Relaxed structures from a DFT study of N on O's site in amorphous In-Ga-Zn oxide (In:Ga:Zn = 2:2:1)

They can include metastable forms and reference structures, such as a clean host or a free molecule. Learned potentials proposed many of the starting structures, and made any amorphous part.

A periodic cell (Ga28In28NO97Zn14, charge -1), relaxed in HSE06:
168
Lattice="12.855 0 0 0 12.855 0 0 0 12.855" pbc="T T T"
Ga 12.361 6.585 0.117
O 5.424 3.726 0.2
Zn 7.788 9.667 0.308
O 1.075 7.442 0.388
O 10.812 7.579 0.38
O 8.455 2.221 0.602
O 9.581 4.76 0.666
O 8.142 11.633 0.742
Ga 0.435 3.614 0.864
In 7.448 4.641 0.858
O 11.592 2.733 0.96
O 5.786 9.999 1.04
O 3.683 1.015 1.106
O 3.285 9.133 1.056
O 0.987 10.314 1.328
O 10.979 10.777 1.327
In 6.088 11.969 1.345
O 12.737 0.272 1.462
Ga 1.854 0.696 1.536
In 5.273 2.229 1.597
O 12.692 5.256 1.572
O 3.213 5.328 1.759
Ga 1.316 8.582 1.853
O 1.499 2.589 1.99
O 8.426 8.922 1.977
Zn 10.797 4.917 2.138
Ga 12.617 11.367 2.098
Ga 11.509 1.353 2.303
O 7.461 6.155 2.256
In 10.505 8.465 2.289
O 6.549 0.79 2.467
Ga 4.399 9.678 2.472
O 9.857 0.591 2.56
O 6.89 3.518 2.608
In 9.296 11.379 2.592
In 8.341 1.992 2.799
Ga 7.147 7.894 2.83
Zn 1.324 5.751 2.917
Zn 4.21 6.485 2.943
O 5.319 8.117 2.938
O 12.526 8.617 2.951
O 4.76 11.516 3.032
O 2.131 7.511 3.21
O 2.018 0.077 3.251
O 10.396 6.531 3.275
O 4.349 2.643 3.44
Ga 2.589 3.049 3.439
O 9.707 3.657 3.367
O 10.098 9.878 3.826
In 8.58 5.48 3.931
O 3.054 9.937 3.924
O 7.697 11.508 3.901
O 12.341 11.715 3.858
O 11.993 1.874 4.001
Ga 3.083 11.789 4.233
O 2.383 4.702 4.263
In 6.04 12.814 4.376
In 5.924 3.639 4.516
O 12.751 5.223 4.47
O 5.135 5.687 4.574
O 7.733 7.469 4.573
In 11.963 9.874 4.737
O 7.25 1.75 4.807
Ga 2.161 8.555 4.757
In 0.517 0.496 4.857
Ga 11.434 6.406 4.866
O 1.76 2.351 5.001
In 10.913 3.276 5.118
O 4.191 0.03 5.401
O 7.463 4.751 5.538
Ga 1.031 4.139 5.614
O 1.777 11.863 5.634
O 10.207 5.241 5.654
O 11.187 8.008 5.726
Ga 8.189 11.309 5.66
O 3.339 7.628 5.804
Zn 9.132 8.053 5.823
O 0.761 9.042 5.849
O 9.362 12.78 5.945
Zn 3.368 1.762 6.045
In 3.639 5.5 5.97
Ga 8.311 1.454 6.264
O 4.9 3.022 6.26
In 6.522 6.664 6.277
O 6.572 11.937 6.292
O 9.434 2.876 6.502
O 8.835 9.857 6.492
O 12.435 3.44 6.598
O 11.624 10.835 6.717
O 12.746 0.421 7.015
O 2.052 4.839 6.983
Zn 4.787 11.662 6.951
Ga 8.821 4.874 7.066
N 8.439 6.773 7.245
Ga 12.419 8.272 7.323
O 5.723 8.421 7.269
Ga 3.867 8.525 7.316
In 1.07 11.211 7.394
O 5.103 5.451 7.543
In 10.765 12.825 7.478
O 12.772 6.543 7.601
Ga 10.232 10.06 7.64
O 3.496 10.303 7.56
O 2.312 1.869 7.698
Ga 5.759 3.705 7.756
Zn 11.834 4.896 7.915
O 8.012 1.138 8.025
O 7.518 3.965 8.213
In 0.268 2.149 8.258
Zn 1.614 6.153 8.407
O 10.725 8.48 8.379
O 0.442 9.522 8.478
O 10.052 4.677 8.64
O 3.154 7.418 8.566
O 10.801 1.597 8.733
Ga 9.137 7.535 8.757
O 4.834 12.471 8.815
O 9.915 11.374 8.875
Ga 6.328 8.56 9.031
In 3.573 1.313 9.096
O 5.343 2.461 9.114
In 9.034 2.733 9.078
O 0.208 4.043 9.208
O 8.079 9.132 9.196
O 1.982 11.99 9.19
In 6.631 0.494 9.321
O 6.355 6.846 9.649
In 3.591 10.747 9.747
In 4.36 6.319 9.793
O 5.052 9.343 10.076
Ga 8.678 10.657 10.059
O 0.19 1.556 10.314
Ga 0.31 9.654 10.313
O 1.825 6.069 10.381
O 9.47 6.963 10.537
O 7.528 1.94 10.637
Zn 10.363 5.117 10.587
O 7.542 11.941 10.591
Zn 11.191 1.461 10.658
O 4.296 4.495 10.726
Ga 0.712 4.683 10.811
In 1.219 12.841 10.95
O 3.153 1.132 11.021
O 10.159 3.173 11.029
In 6.086 3.456 10.999
O 12.212 8.304 11.03
O 2.046 9.527 10.993
O 12.577 11.287 11.01
Zn 7.449 6.745 11.248
Ga 10.484 8.218 11.499
O 9.633 9.9 11.518
O 12.024 5.381 11.627
Zn 2.087 7.623 11.552
O 7.454 4.891 11.656
O 10.147 0.351 11.83
O 4.002 7.066 11.84
O 4.067 11.207 11.811
O 6.956 8.346 12.108
In 8.052 0.513 12.201
In 4.946 8.956 12.238
In 10.955 11.405 12.243
Ga 3.977 0.163 12.326
O 1.55 3.985 12.32
O 5.868 0.525 12.627
In 3.586 4.992 12.646
Ga 9.957 3.109 12.844
Zn 2.357 10.525 12.795
O 1.956 12.493 12.827
